Relaxed point defects in TaMg2Au3O6 (C2/m)

Each is one defect in a periodic cell, named by the atoms that it adds and removes. Nearby atoms may have rearranged, and its site needn't be the most stable one. Unless it was free, the lattice is the bulk crystal's, which may come from another functional.

O in place of one Mg atom (Au18Mg11O37Ta6, charge -4), loosely relaxed in r2SCAN:
72
Lattice="-7.1798 0 6.1673 -5.3845 9.31 0.0015 -8.9735 0 -6.1628" pbc="T T T"
O -12.687 6.166 -5.192
O -9.908 1.335 -5.103
O -10.437 4.798 -4.93
Au -15.254 7.769 -3.206
Au -12.54 9.267 -3.167
Au -9.884 1.545 -3.083
Au -12.649 3.112 -3.071
Au -15.25 4.712 -3.087
Au -12.633 6.199 -3.086
Au -9.873 7.706 -3.13
Au -6.984 2.911 -3.04
Au -10.06 4.647 -2.965
O -15.199 7.895 -1.164
O -7.074 0.024 -1.094
O -1.75 0.024 -1.08
O -15.244 1.332 -1.149
O -15.096 4.806 -1.096
O -7.301 6.11 -1.053
O -9.914 7.806 -1.056
O -9.935 1.511 -1.038
O -4.51 1.506 -1.027
O -12.669 3.116 -1.02
O -7.286 3.172 -1.02
O -9.847 4.609 -0.957
O -4.572 4.663 -1.019
O -17.999 6.108 -1.025
O -12.584 6.123 -1.029
O -17.852 9.221 -1.047
Mg -13.45 1.452 -0.18
Mg -13.393 7.749 -0.186
Ta -5.373 0.003 -0.06
Mg -8.115 1.552 -0.057
Mg -8.092 7.763 -0.06
Mg -2.678 1.585 0.007
Mg -10.901 3.08 0.029
Mg -5.438 3.105 -0.024
Ta -8.129 4.645 0.017
Mg -10.861 6.166 -0.015
Mg -5.448 6.221 -0.046
Mg -18.882 7.682 -0.024
Ta -16.096 9.207 -0.049
Ta -13.727 4.532 0.284
Mg -16.147 5.913 0.31
O -6.286 1.502 0.933
O -6.309 7.783 0.905
O -19.815 9.237 0.942
O -14.354 9.279 0.924
O -3.658 0.003 0.968
O -11.433 1.348 1.025
O -8.962 3.126 1.007
O -3.664 3.127 1.005
O -6.421 4.642 1.012
O -11.741 4.692 1.032
O -8.976 6.173 0.996
O -14.105 6.457 1.022
O -16.973 7.715 0.958
O -11.556 7.871 0.993
O -13.604 2.755 1.197
O -15.238 4.447 1.37
Au -8.944 0.015 3.005
Au -6.284 1.544 2.992
Au -8.961 9.275 3.041
Au -11.584 1.474 3.07
Au -9.017 3.1 3.06
Au -11.705 4.681 3.078
Au -8.984 6.191 3.074
Au -14.311 6.329 3.058
Au -11.658 7.776 3.058
O -9.222 3.156 5.076
O -11.743 7.776 5.109
Ta -7.194 0.079 6.117
Ta -9.942 4.622 6.104

O in place of one Mg atom (Au18Mg11O37Ta6, charge -3, atomic moments summing to 0.9 μB), relaxed in r2SCAN:
72
Lattice="-7.1798 0 6.1673 -5.3845 9.31 0.0015 -8.9735 0 -6.1628" pbc="T T T"
Ta -11.603 4.583 -6.143
O -9.938 1.311 -5.103
O -12.575 6.113 -5.148
Au -7.232 2.657 -3.151
Au -15.301 7.745 -3.188
Au -9.949 1.51 -3.085
Au -9.911 4.679 -3.065
Au -9.947 7.744 -3.127
Au -12.582 9.175 -3.141
Au -12.606 3.136 -3.036
Au -15.251 4.634 -3.028
Au -12.603 6.14 -3.044
O -15.277 1.252 -1.193
O -1.765 -0.001 -1.065
O -7.244 3.126 -1.053
O -18.002 6.117 -1.053
O -9.941 7.798 -1.052
O -15.344 7.883 -1.136
O -17.879 9.254 -1.072
O -12.499 9.297 -1.068
O -9.951 1.515 -1.036
O -4.535 1.477 -1.043
O -12.646 3.174 -0.988
O -9.815 4.624 -1.028
O -4.451 4.648 -0.991
O -15.109 4.742 -0.987
O -12.605 6.1 -0.983
O -7.259 6.128 -1.045
Mg -13.477 1.488 -0.229
Mg -13.457 7.741 -0.186
Mg -8.109 1.562 -0.052
Ta -8.067 4.639 -0.068
Mg -16.177 6.197 -0.085
Mg -18.901 7.686 -0.051
Mg -2.679 1.549 -0.031
Mg -10.847 3.122 -0.023
Mg -5.381 3.103 -0.037
Mg -10.84 6.146 -0.023
Mg -5.383 6.18 -0.016
Mg -8.086 7.732 -0.04
Ta -16.165 9.292 -0.005
Ta -10.779 9.286 -0.027
Ta -13.68 4.569 0.33
O -9.038 0.023 0.946
O -6.271 1.506 0.929
O -14.403 6.433 0.87
O -6.281 7.748 0.926
O -11.624 1.455 0.982
O -14.21 2.782 0.952
O -8.961 3.147 0.977
O -3.564 3.118 1.037
O -11.733 4.642 1.033
O -6.405 4.611 1.033
O -8.975 6.128 0.974
O -17.054 7.814 0.966
O -11.63 7.835 0.999
O -19.828 9.21 0.958
O -9.062 9.283 0.967
O -17.225 4.812 1.089
O -14.207 4.646 2.264
Au -8.99 0.094 3.034
Au -6.288 1.504 2.974
Au -9.006 3.082 3.034
Au -8.988 6.166 3.04
Au -14.441 6.638 3.006
Au -8.988 9.268 3.031
Au -11.671 1.531 3.051
Au -11.598 4.641 3.11
Au -11.681 7.725 3.069
O -9.199 3.154 5.065
O -11.746 7.739 5.12
Ta -7.191 0.054 6.144

O in place of one Ta atom (Au18Mg12O37Ta5, charge -1, atomic moments summing to 1.9 μB), loosely relaxed in r2SCAN:
72
Lattice="-7.1798 0 6.1673 -5.3845 9.31 0.0015 -8.9735 0 -6.1628" pbc="T T T"
O -8.992 0.044 -6.143
O -9.857 1.48 -5.159
O -12.516 6.13 -5.126
Au -9.831 1.48 -3.153
Au -12.569 3.081 -3.09
Au -7.177 3.099 -3.063
Au -9.874 4.635 -3.087
Au -12.567 6.202 -3.066
Au -9.874 7.748 -3.081
Au -15.242 7.803 -3.14
Au -12.462 9.302 -3.047
O -2.072 0.003 -1.179
O -9.895 1.481 -1.063
O -15.282 7.814 -1.056
O -15.251 1.517 -1.024
O -4.59 1.508 -1.014
O -12.603 3.145 -1.022
O -7.213 3.168 -0.996
O -15.186 4.633 -1.018
O -9.798 4.664 -1.016
O -4.42 4.675 -1.01
O -12.599 6.146 -0.999
O -7.234 6.139 -1.036
O -17.986 6.158 -1.006
O -9.967 7.81 -1.007
O -17.85 9.309 -1.034
O -12.508 9.308 -0.989
Ta -5.387 0.003 0.028
Mg -13.527 1.489 0.032
Mg -2.631 1.505 -0.04
Mg -8.078 1.555 -0.003
Mg -16.16 2.995 -0.004
Mg -10.759 3.095 -0.026
Mg -5.388 3.115 0.018
Ta -13.469 4.625 -0.005
Ta -8.069 4.685 0.01
Mg -16.151 6.194 -0.012
Mg -10.778 6.214 0.025
Mg -5.379 6.331 -0.001
Mg -18.919 7.807 0.028
Mg -13.462 7.754 0.004
Mg -8.011 7.821 -0.028
Ta -16.154 9.304 -0.022
O -9.031 0.001 0.988
O -3.688 0.004 1.034
O -11.57 1.501 1.009
O -3.547 3.146 1.008
O -14.308 3.172 1.039
O -8.94 3.163 1.002
O -17.119 4.628 1.013
O -11.74 4.645 1.016
O -6.351 4.681 1.02
O -14.326 6.141 1.001
O -8.937 6.165 1.025
O -16.951 7.801 1.015
O -6.292 7.805 1.034
O -6.257 1.492 1.06
O -11.646 7.827 1.063
O -19.466 9.307 1.18
Au -9.068 0.003 3.047
Au -6.3 1.5 3.145
Au -11.665 1.557 3.082
Au -8.972 3.108 3.069
Au -11.666 4.667 3.088
Au -6.283 4.657 3.082
Au -14.363 6.21 3.067
Au -8.969 6.226 3.092
Au -8.974 9.307 3.083
Au -11.693 7.81 3.153
O -9.022 3.177 5.131
O -11.67 7.808 5.145
Ta -9.875 4.657 6.165

O in place of one Ta atom (Au18Mg12O37Ta5, charge -3, atomic moments summing to 1.8 μB), loosely relaxed in r2SCAN:
72
Lattice="-7.1798 0 6.1673 -5.3845 9.31 0.0015 -8.9735 0 -6.1628" pbc="T T T"
O -9.235 0.5 -5.776
O -9.888 1.59 -5.129
O -12.497 6.085 -5.111
Au -12.557 0.002 -3.083
Au -9.837 1.482 -3.065
Au -12.533 3.085 -3.108
Au -7.195 3.103 -3.074
Au -9.857 4.613 -3.103
Au -12.549 6.191 -3.057
Au -15.29 7.7 -3.062
Au -9.869 7.724 -3.066
Au -12.48 9.294 -3.078
O -2.075 0.002 -1.135
O -15.091 1.824 -1.146
O -12.426 0.001 -1.031
O -9.895 1.473 -1.005
O -4.601 1.505 -1.027
O -12.551 3.192 -1.032
O -7.235 3.152 -1.011
O -9.793 4.645 -1.033
O -4.421 4.593 -1.013
O -15.163 4.725 -1.025
O -17.929 6.126 -0.992
O -7.25 6.116 -1.044
O -12.587 6.168 -0.993
O -15.278 7.842 -0.994
O -9.951 7.783 -0.997
O -12.517 9.3 -1.007
Mg -2.709 1.527 -0.113
Mg -16.136 3.09 -0.104
Mg -13.538 1.495 0
Mg -8.081 1.542 -0.008
Mg -10.748 3.101 -0.028
Mg -5.396 3.083 0.011
Ta -13.457 4.628 -0.022
Ta -8.06 4.685 0.024
Mg -16.138 6.204 0.019
Mg -10.778 6.199 0.009
Mg -5.385 6.338 -0.002
Mg -18.953 7.814 -0.008
Mg -13.464 7.764 0.006
Mg -7.994 7.817 0.009
Ta -10.78 9.288 0.001
Ta -16.168 9.295 0.061
O -9.016 0 1.011
O -3.702 0.023 1.024
O -11.594 1.537 1
O -6.276 1.472 1.011
O -8.945 3.148 0.993
O -3.525 3.123 0.985
O -14.314 3.199 1.029
O -17.107 4.606 0.997
O -11.73 4.648 1.009
O -6.344 4.606 0.995
O -8.991 6.119 1.011
O -14.305 6.152 1.006
O -16.981 7.777 1.029
O -11.65 7.826 1.024
O -14.109 0.009 1.132
O -6.432 7.527 1.148
Au -9.038 0.003 3.083
Au -11.682 1.574 3.071
Au -6.253 1.582 3.075
Au -8.969 3.098 3.06
Au -11.67 4.644 3.082
Au -6.269 4.662 3.065
Au -14.339 6.216 3.068
Au -8.976 6.196 3.091
Au -11.636 7.712 3.105
O -9.006 3.156 5.126
O -11.545 7.543 5.057
Ta -9.888 4.674 6.125

O in place of one Ta atom (Au18Mg12O37Ta5, charge -5), loosely relaxed in r2SCAN:
72
Lattice="-7.1798 0 6.1673 -5.3845 9.31 0.0015 -8.9735 0 -6.1628" pbc="T T T"
Ta -11.666 4.633 -6.15
O -9.542 1.089 -5.773
O -12.52 6.1 -5.134
O -10.161 2.058 -4.799
Au -12.514 3.132 -3.118
Au -7.186 3.079 -3.081
Au -9.842 4.654 -3.09
Au -12.574 6.193 -3.074
Au -15.303 7.709 -3.076
Au -9.899 7.67 -3.054
Au -17.925 9.294 -3.081
Au -12.494 9.269 -3.099
Au -9.893 1.608 -2.899
O -14.801 2.113 -1.246
O -7.668 9.165 -1.228
O -12.361 3.238 -1.055
O -7.241 6.071 -1.073
O -4.585 1.509 -1.029
O -7.228 3.123 -1.01
O -9.767 4.625 -1.009
O -4.393 4.609 -1.041
O -15.23 4.781 -1.045
O -17.961 6.128 -0.994
O -12.599 6.138 -1.005
O -10.015 7.684 -0.988
O -15.284 7.856 -0.997
O -17.762 9.296 -1.021
O -12.51 9.278 -1.02
O -9.85 1.452 -0.891
Ta -13.503 4.526 -0.165
Mg -2.519 1.404 -0.097
Mg -16.137 2.94 -0.089
Ta -10.737 9.265 -0.064
Mg -13.539 1.426 0.042
Mg -8.043 1.506 0.013
Mg -10.708 3.096 0.045
Mg -5.384 3.068 -0.024
Ta -8.039 4.672 0.02
Mg -16.138 6.208 0.005
Mg -5.367 6.343 -0.023
Mg -13.447 7.72 -0.006
Mg -18.948 7.776 -0.033
Mg -7.997 7.758 0.028
Mg -10.82 6.153 0.054
Ta -16.157 9.272 0.121
O -6.257 1.423 0.981
O -11.607 1.537 1.011
O -8.902 3.126 1.018
O -14.281 3.185 1.023
O -3.612 3.163 0.978
O -11.773 4.622 1.004
O -6.321 4.573 0.972
O -17.109 4.698 1.002
O -14.282 6.092 0.964
O -9.002 6.082 1.016
O -16.955 7.736 1.042
O -11.642 7.825 1.014
O -14.347 9.262 0.991
O -9.086 9.29 1.021
O -6.457 7.431 1.146
O -19.434 9.243 1.125
Au -6.143 1.663 3.027
Au -6.286 4.689 3.042
Au -14.322 6.163 3.023
Au -14.508 9.229 3.033
Au -11.683 1.57 3.077
Au -8.949 3.075 3.076
Au -11.682 4.643 3.063
Au -8.993 6.188 3.098
Au -11.652 7.744 3.087
O -11.561 7.584 5.037
O -9.012 3.165 5.128

O in place of one Ta atom (Au18Mg12O37Ta5, charge -2, atomic moments summing to 2.8 μB), loosely relaxed in r2SCAN:
72
Lattice="-7.1798 0 6.1673 -5.3845 9.31 0.0015 -8.9735 0 -6.1628" pbc="T T T"
O -9.234 0.535 -5.787
O -9.896 1.602 -5.118
O -12.504 6.095 -5.113
Au -9.84 1.475 -3.061
Au -12.533 3.087 -3.104
Au -7.198 3.101 -3.076
Au -9.861 4.617 -3.1
Au -12.56 6.199 -3.059
Au -15.313 7.688 -3.066
Au -9.868 7.727 -3.068
Au -12.471 9.286 -3.083
O -15.087 1.821 -1.151
O -7.443 9.307 -1.133
O -9.894 1.468 -1.004
O -4.594 1.502 -1.033
O -12.551 3.191 -1.031
O -7.234 3.152 -1.013
O -9.79 4.645 -1.031
O -4.414 4.6 -1.015
O -15.162 4.726 -1.029
O -17.939 6.126 -1.001
O -7.249 6.115 -1.046
O -12.589 6.166 -0.996
O -15.283 7.838 -1.002
O -9.946 7.787 -1.006
O -17.81 9.306 -1.036
O -12.513 9.297 -1.014
Mg -2.703 1.527 -0.113
Mg -16.135 3.092 -0.108
Mg -13.535 1.495 0.002
Mg -8.079 1.542 -0.008
Mg -10.748 3.099 -0.024
Mg -5.394 3.087 0.005
Ta -13.453 4.628 -0.018
Ta -8.061 4.68 0.022
Mg -16.141 6.202 0.017
Mg -10.777 6.198 0.005
Mg -5.385 6.336 -0.005
Mg -18.955 7.81 -0.014
Mg -13.464 7.759 0.003
Mg -7.994 7.812 0.009
Ta -10.779 9.288 -0.001
Ta -16.165 9.295 0.062
O -3.701 0.018 1.03
O -11.593 1.531 1.008
O -6.269 1.469 1.009
O -8.943 3.148 0.998
O -3.529 3.123 0.99
O -14.317 3.199 1.029
O -17.11 4.615 1.002
O -11.731 4.649 1.013
O -6.346 4.611 1.001
O -8.985 6.123 1.018
O -14.305 6.152 1.013
O -16.978 7.778 1.034
O -11.647 7.827 1.025
O -14.4 9.305 1.018
O -14.107 0.005 1.133
O -6.422 7.546 1.149
Au -11.679 1.556 3.072
Au -6.245 1.582 3.071
Au -8.975 3.098 3.062
Au -11.673 4.642 3.084
Au -6.275 4.667 3.066
Au -14.347 6.211 3.07
Au -8.989 6.202 3.092
Au -11.636 7.708 3.105
Au -14.415 9.307 3.088
Au -8.966 9.299 3.081
O -9.007 3.16 5.126
O -11.56 7.561 5.051
Ta -9.888 4.67 6.143

O in place of one Ta atom (Au18Mg12O37Ta5, charge -4, atomic moments summing to 0.9 μB), loosely relaxed in r2SCAN:
72
Lattice="-7.1798 0 6.1673 -5.3845 9.31 0.0015 -8.9735 0 -6.1628" pbc="T T T"
O -9.53 0.995 -5.902
O -12.513 6.104 -5.118
O -10.074 1.899 -4.903
Au -12.528 3.099 -3.109
Au -7.192 3.082 -3.082
Au -9.848 4.625 -3.1
Au -12.559 6.199 -3.061
Au -15.286 7.692 -3.065
Au -9.871 7.688 -3.054
Au -17.929 9.294 -3.083
Au -12.477 9.28 -3.102
Au -9.858 1.516 -2.954
O -14.949 1.896 -1.214
O -7.568 9.233 -1.172
O -7.248 6.093 -1.053
O -4.582 1.508 -1.031
O -7.232 3.139 -1.016
O -12.487 3.204 -1.032
O -9.788 4.632 -1.023
O -4.41 4.609 -1.015
O -15.179 4.721 -1.027
O -17.947 6.132 -0.987
O -12.587 6.155 -0.994
O -9.965 7.737 -0.991
O -15.275 7.843 -0.987
O -17.768 9.294 -1.027
O -12.51 9.287 -1.02
O -9.863 1.452 -0.935
Mg -2.654 1.498 -0.125
Mg -16.138 3.008 -0.147
Ta -13.465 4.596 -0.052
Mg -13.518 1.467 0.019
Mg -8.063 1.523 0.003
Mg -10.727 3.092 -0.001
Mg -5.39 3.077 -0.013
Ta -8.047 4.676 0.026
Ta -2.701 4.666 0.001
Mg -16.134 6.195 0.003
Mg -10.788 6.175 0.025
Mg -5.378 6.344 -0.011
Mg -13.455 7.747 -0.003
Mg -18.963 7.805 -0.027
Ta -10.764 9.274 -0.037
Mg -7.991 7.787 0.05
Ta -16.164 9.27 0.105
O -3.704 0.009 1.019
O -11.583 1.54 1.009
O -6.267 1.452 0.981
O -8.927 3.133 1.001
O -3.569 3.14 0.98
O -14.304 3.182 1.02
O -17.104 4.649 0.996
O -11.742 4.635 1.016
O -6.341 4.571 0.991
O -14.292 6.13 0.995
O -9.002 6.091 1.017
O -16.946 7.741 1.048
O -11.642 7.825 1.012
O -14.364 9.283 1.013
O -19.431 9.288 1.122
O -6.446 7.455 1.156
Au -6.197 1.596 3.034
Au -11.678 1.567 3.072
Au -8.961 3.091 3.059
Au -11.668 4.644 3.086
Au -6.269 4.663 3.059
Au -14.331 6.183 3.056
Au -8.978 6.192 3.099
Au -11.64 7.714 3.087
Au -14.432 9.266 3.07
O -11.557 7.554 5.036
O -9.02 3.178 5.117

O in place of one Au atom (Au17Mg12O37Ta6, charge -1), loosely relaxed in r2SCAN:
72
Lattice="-7.1798 0 6.1673 -5.3845 9.31 0.0015 -8.9735 0 -6.1628" pbc="T T T"
Ta -9.029 0.065 -6.079
O -9.853 1.49 -5.184
O -12.526 6.153 -5.144
Au -9.858 7.805 -3.159
Au -7.211 0.028 -3.07
Au -12.553 3.117 -3.085
Au -7.17 3.094 -3.078
Au -9.874 4.659 -3.068
Au -12.548 6.221 -3.074
Au -15.243 7.714 -3.093
O -10.507 1.002 -1.934
O -9.904 7.809 -1.059
O -7.106 0.013 -1.011
O -15.284 1.502 -1.008
O -4.503 1.502 -1.041
O -12.589 3.175 -1.016
O -7.171 3.161 -1.011
O -15.207 4.646 -1.002
O -9.811 4.683 -1.006
O -4.413 4.665 -1.006
O -17.986 6.133 -1.018
O -12.594 6.163 -1.003
O -7.206 6.157 -1.025
O -15.254 7.766 -1.023
O -18.001 9.246 -1.024
O -7.12 9.29 -1.043
O -9.709 1.743 -0.895
Ta -10.766 0.057 -0.193
Ta -10.742 9.303 -0.055
Mg -13.475 1.534 -0.014
Mg -2.673 1.549 0.018
Mg -16.164 3.083 0.049
Mg -5.359 3.111 0.014
Ta -18.836 4.663 0.004
Ta -13.478 4.657 -0.032
Ta -8.059 4.657 -0.048
Mg -16.159 6.237 0.02
Mg -10.767 6.22 0.021
Mg -5.376 6.236 -0.011
Mg -18.88 7.769 0.007
Mg -13.469 7.769 0.028
Mg -8.069 7.755 -0.015
Mg -7.989 1.546 0.108
Mg -10.779 3.167 0.073
O -11.627 1.484 0.944
O -17.01 7.872 0.936
O -14.453 0.006 1.047
O -9.07 0.007 0.981
O -6.187 1.489 1.023
O -14.309 3.168 1.027
O -8.901 3.191 1.031
O -3.546 3.161 1.017
O -17.123 4.669 1.038
O -11.756 4.678 1.03
O -6.358 4.662 1.01
O -14.321 6.14 1.015
O -8.926 6.146 1
O -11.615 7.837 1.012
O -6.264 7.8 1.013
O -9.053 9.291 1.001
Au -11.651 1.546 3.033
Au -6.254 1.547 3.098
Au -8.961 3.113 3.093
Au -6.287 4.647 3.083
Au -11.663 4.673 3.095
Au -14.353 6.203 3.075
Au -8.963 6.205 3.072
Au -11.687 7.776 3.097
Au -14.374 9.295 3.053
Au -9.06 9.264 3.07
O -9.015 3.173 5.156
O -11.728 7.827 5.155

O in place of one Au atom (Au17Mg12O37Ta6, charge -3), loosely relaxed in r2SCAN:
72
Lattice="-7.1798 0 6.1673 -5.3845 9.31 0.0015 -8.9735 0 -6.1628" pbc="T T T"
Ta -8.989 0.082 -6.027
Ta -11.601 4.7 -6.028
O -9.865 1.622 -5.482
O -12.54 6.228 -5.125
Au -12.943 3.224 -3.163
Au -9.175 1.177 -3.12
O -10.854 2.34 -3.136
Au -7.178 3.195 -3.076
Au -15.294 4.774 -3.082
Au -12.548 6.203 -3.066
Au -12.346 9.196 -3.062
Au -12.484 0.057 -3.039
Au -9.857 7.739 -3.043
Au -15.298 7.78 -3.017
Mg -10.705 3.141 -1.437
O -12.408 0.053 -0.972
O -15.191 1.495 -1.015
O -4.537 1.513 -0.956
O -12.669 3.243 -1.016
O -7.207 3.197 -1.012
O -15.167 4.741 -1.005
O -4.414 4.748 -1.012
O -9.75 4.762 -1.025
O -18.016 6.216 -1.005
O -12.59 6.162 -1.007
O -7.199 6.183 -1.008
O -9.903 7.859 -0.987
O -12.425 9.298 -0.985
O -7.114 9.255 -1.004
O -15.313 7.877 -0.942
O -9.893 1.565 -0.654
Mg -16.154 3.187 -0.093
Mg -13.431 1.594 -0.002
Mg -2.704 1.609 -0.039
Mg -5.397 3.204 -0.044
Ta -8.146 4.667 0.004
Mg -16.166 6.248 0.019
Mg -10.748 6.207 -0.007
Mg -5.379 6.258 -0.026
Mg -18.824 7.806 -0.024
Mg -13.467 7.765 -0.01
Mg -8.052 7.765 -0.004
Ta -5.352 0.015 0.119
Mg -8.055 1.576 0.066
Ta -13.423 4.676 0.112
Ta -10.751 0.114 0.166
O -3.641 3.214 0.935
O -3.615 0.024 1.041
O -6.245 1.528 1.033
O -14.339 3.179 1.019
O -17.111 4.695 0.969
O -6.334 4.759 1.011
O -14.353 6.194 1.04
O -8.928 6.214 1.034
O -11.618 7.812 1.04
O -6.252 7.838 1.048
O -19.758 9.292 1.039
O -8.685 3.218 1.125
O -11.796 4.835 1.1
O -17.019 7.779 1.086
O -14.34 9.253 1.088
O -11.831 1.35 1.187
Au -6.278 1.515 3.107
Au -8.969 3.164 3.105
Au -11.667 4.748 3.132
Au -14.4 6.214 3.106
Au -8.978 6.264 3.103
Au -11.647 7.801 3.12
Au -14.321 9.265 3.131
Au -11.686 1.567 3.176
O -9.1 3.258 5.11
O -11.707 7.903 5.169

O in place of one Au atom (Au17Mg12O37Ta6, charge -2, atomic moments summing to 0.9 μB), relaxed in r2SCAN:
72
Lattice="-7.1798 0 6.1673 -5.3845 9.31 0.0015 -8.9735 0 -6.1628" pbc="T T T"
Ta -8.959 0.027 -6.139
Ta -11.591 4.693 -6.028
O -9.787 1.535 -5.297
O -12.525 6.22 -5.122
Au -12.511 0.024 -3.051
Au -9.33 1.288 -3.126
O -10.983 2.561 -3.098
Au -7.171 3.192 -3.057
Au -12.978 3.273 -3.145
Au -15.305 4.748 -3.068
Au -12.538 6.228 -3.061
Au -9.855 7.76 -3.065
Au -12.411 9.248 -3.075
Au -15.267 7.775 -3.037
Mg -10.748 3.142 -1.301
O -7.059 0.009 -1.003
O -12.429 0.06 -0.992
O -15.229 1.51 -1.021
O -4.51 1.513 -0.986
O -12.715 3.241 -1.002
O -7.214 3.19 -1.007
O -15.173 4.725 -0.996
O -4.394 4.724 -1.017
O -9.753 4.758 -1.001
O -18.006 6.196 -1.008
O -12.601 6.161 -1.004
O -7.193 6.177 -0.99
O -9.889 7.848 -1.006
O -15.302 7.853 -0.971
O -7.106 9.296 -0.998
O -9.804 1.467 -0.863
Mg -5.391 3.189 -0.053
Ta -5.345 0.023 0.049
Mg -13.443 1.599 0.017
Mg -2.676 1.603 0.048
Mg -16.154 3.163 -0.031
Ta -8.155 4.66 0.023
Mg -16.163 6.238 0.016
Mg -10.75 6.215 -0.003
Mg -5.371 6.221 -0.012
Mg -18.813 7.794 -0.02
Mg -13.462 7.777 -0.011
Mg -8.048 7.764 0.006
Ta -10.75 0.088 0.114
Mg -8.045 1.574 0.085
Ta -13.44 4.698 0.128
O -3.624 0.018 1.038
O -6.225 1.517 1.025
O -3.653 3.221 0.953
O -17.11 4.695 0.982
O -6.337 4.735 1.029
O -8.921 6.215 1.046
O -11.615 7.832 1.014
O -6.215 7.846 1.043
O -19.771 9.308 1.023
O -11.725 1.42 1.11
O -14.343 3.179 1.051
O -8.729 3.196 1.128
O -11.798 4.828 1.098
O -14.362 6.208 1.055
O -17.009 7.808 1.053
O -14.368 9.283 1.077
Au -6.284 1.52 3.092
Au -11.648 1.586 3.132
Au -8.96 3.128 3.137
Au -11.657 4.732 3.128
Au -14.392 6.221 3.125
Au -8.969 6.24 3.107
Au -11.642 7.78 3.081
Au -14.328 9.281 3.124
O -11.681 7.855 5.137
O -9.05 3.186 5.17

Mg in place of one O atom (Au18Mg13O35Ta6, charge +2), relaxed in r2SCAN:
72
Lattice="-7.1798 0 6.1673 -5.3845 9.31 0.0015 -8.9735 0 -6.1628" pbc="T T T"
O -9.799 1.476 -5.097
O -12.503 6.135 -5.143
Au -12.442 3.246 -3.126
Au -15.209 4.632 -3.07
Au -9.864 4.717 -3.064
Au -12.539 6.187 -3.079
Au -15.246 7.69 -3.051
Au -9.862 7.78 -3.079
Au -9.89 1.552 -3.01
Au -7.296 3.312 -2.993
Au -12.684 9.118 -2.97
Mg -13.471 1.537 -1.431
O -15.372 1.491 -1.049
O -4.492 1.484 -1.03
O -12.521 3.18 -1.008
O -7.214 3.17 -0.976
O -15.139 4.627 -1.004
O -9.747 4.703 -1.004
O -4.392 4.661 -1.033
O -12.577 6.147 -1.007
O -17.939 6.161 -1.003
O -7.174 6.167 -0.994
O -15.223 7.77 -0.96
O -9.884 7.806 -1.031
O -17.787 9.284 -0.978
O -12.512 9.286 -0.968
O -7.089 9.297 -1.004
O -9.978 1.498 -0.898
Ta -5.313 0.063 -0.1
Mg -8.055 1.559 0.031
Mg -2.686 1.557 -0.008
Mg -16.146 3.095 0.037
Mg -5.351 3.091 -0.028
Mg -10.705 3.183 0.002
Ta -13.433 4.699 0.015
Mg -16.132 6.16 0.041
Mg -10.728 6.243 0.039
Mg -5.345 6.205 -0.001
Mg -18.825 7.754 0.035
Mg -8.072 7.754 -0.003
Ta -16.054 9.207 0.037
Ta -5.414 9.282 0.034
Ta -8.031 4.694 0.051
Mg -13.355 7.741 0.087
O -6.233 1.498 0.988
O -8.889 3.192 1.046
O -3.522 3.174 0.996
O -17.12 4.649 1.041
O -11.719 4.658 1.027
O -6.303 4.657 1.03
O -17.003 7.773 1.028
O -11.55 7.83 1.042
O -6.231 7.795 1.04
O -14.338 9.244 1.04
O -9.009 9.294 1.006
O -14.357 3.226 1.087
O -14.281 6.139 1.052
O -8.907 6.164 1.051
O -19.839 9.244 1.102
Mg -13.482 1.557 1.588
Au -11.132 1.462 2.324
Au -6.451 1.546 3.005
Au -8.834 9.162 3.036
Au -8.943 3.158 3.107
Au -11.643 4.627 3.084
Au -14.303 6.241 3.118
Au -8.943 6.19 3.105
Au -11.598 7.79 3.088
Au -14.292 9.235 3.105
O -8.972 3.155 5.158
O -11.66 7.854 5.162
Ta -9.85 4.664 6.129

Mg in place of one O atom (Au18Mg13O35Ta6, charge -2), loosely relaxed in r2SCAN:
72
Lattice="-7.1798 0 6.1673 -5.3845 9.31 0.0015 -8.9735 0 -6.1628" pbc="T T T"
Ta -8.977 0.013 -6.158
O -9.842 1.507 -5.417
O -12.513 6.186 -5.173
O -12.762 9.222 -5.042
Au -10.787 1.033 -3.171
Au -15.191 4.731 -3.157
Au -9.881 4.679 -3.108
Au -12.557 6.237 -3.123
Au -9.888 7.639 -3.085
Au -15.249 7.754 -3.08
Mg -12.62 9.308 -3.077
Au -12.578 3.101 -3.041
Au -8.558 2.275 -2.8
O -15.238 1.469 -1.086
O -4.498 1.541 -1.058
O -15.184 4.736 -1.121
O -4.375 4.696 -1.069
O -12.559 6.145 -1.091
O -7.157 6.163 -1.076
O -9.903 7.738 -1.078
O -12.402 9.234 -1.141
O -7.071 9.207 -1.121
O -9.744 4.699 -1.037
O -17.957 6.166 -1.014
O -15.232 7.818 -0.952
O -12.482 3.128 -0.911
O -7.136 3.201 -0.934
O -9.978 1.526 -0.5
O -12.383 0.21 -0.365
Ta -5.266 0.062 -0.104
Mg -2.682 1.53 -0.126
Mg -16.179 3.108 -0.136
Ta -13.465 4.636 -0.053
Ta -7.978 4.648 -0.065
Mg -5.338 6.246 -0.061
Mg -13.306 7.73 -0.056
Mg -8.055 7.735 -0.057
Mg -8 1.529 0.032
Mg -13.586 1.624 0.048
Mg -5.333 3.114 -0.047
Mg -10.686 3.234 0.038
Ta -18.833 4.675 0.005
Mg -16.116 6.164 -0.021
Mg -10.706 6.227 0.007
Mg -18.796 7.809 0.033
Ta -16.012 9.22 0.183
O -14.449 3.283 0.808
O -8.979 9.273 0.773
O -6.183 1.484 0.982
O -3.547 3.221 0.995
O -17.11 4.627 0.984
O -11.706 4.714 0.999
O -6.247 4.723 0.975
O -14.245 6.125 0.993
O -8.864 6.149 0.999
O -11.539 7.799 0.993
O -6.232 7.793 0.975
O -14.126 9.164 1.041
O -8.843 3.257 1.053
O -16.946 7.588 1.077
Au -11.007 1.087 2.667
Au -13.224 2.386 2.72
Au -6.172 1.527 3.034
Au -14.307 6.113 3.04
Au -11.658 7.707 3.037
Au -14.098 9.161 3.042
Au -8.929 3.175 3.069
Au -11.615 4.709 3.051
Au -8.91 6.211 3.066
Au -9.34 8.974 3.286
O -9.029 3.204 5.093
O -11.654 7.808 5.092
